Relaxed crystal structures

Na6SnBr8 (Fm-3m), relaxed in HSE06:
{"group": "Fm-3m", "cell": {"a": 12.079}, "sites": [["Na", "24d", 0, 0.25, 0.25], ["Sn", "4a", 0, 0, 0], ["Br", "8c", 0.25, 0.25, 0.25], ["Br", "24e", 0.2465, 0, 0]]}

Na6CdI8 (Fm-3m), relaxed in HSE06:
{"group": "Fm-3m", "cell": {"a": 12.943}, "sites": [["Na", "24d", 0, 0.25, 0.25], ["Cd", "4a", 0, 0, 0], ["I", "8c", 0.25, 0.25, 0.25], ["I", "24e", 0.2342, 0, 0]]}

Na6CaBr8 (Fm-3m), relaxed in HSE06:
{"group": "Fm-3m", "cell": {"a": 12.037}, "sites": [["Na", "24d", 0, 0.25, 0.25], ["Ca", "4a", 0, 0, 0], ["Br", "8c", 0.25, 0.25, 0.25], ["Br", "24e", 0.2403, 0, 0]]}

Na6MgBr8 (Fm-3m), relaxed in HSE06:
{"group": "Fm-3m", "cell": {"a": 11.92}, "sites": [["Na", "24d", 0, 0.25, 0.25], ["Mg", "4a", 0, 0, 0], ["Br", "8c", 0.25, 0.25, 0.25], ["Br", "24e", 0.2272, 0, 0]]}

Na6PdF8 (Fm-3m), relaxed in HSE06:
{"group": "Fm-3m", "cell": {"a": 9.338}, "sites": [["Na", "24d", 0, 0.25, 0.25], ["Pd", "4a", 0, 0, 0], ["F", "8c", 0.25, 0.25, 0.25], ["F", "24e", 0.232, 0, 0]]}
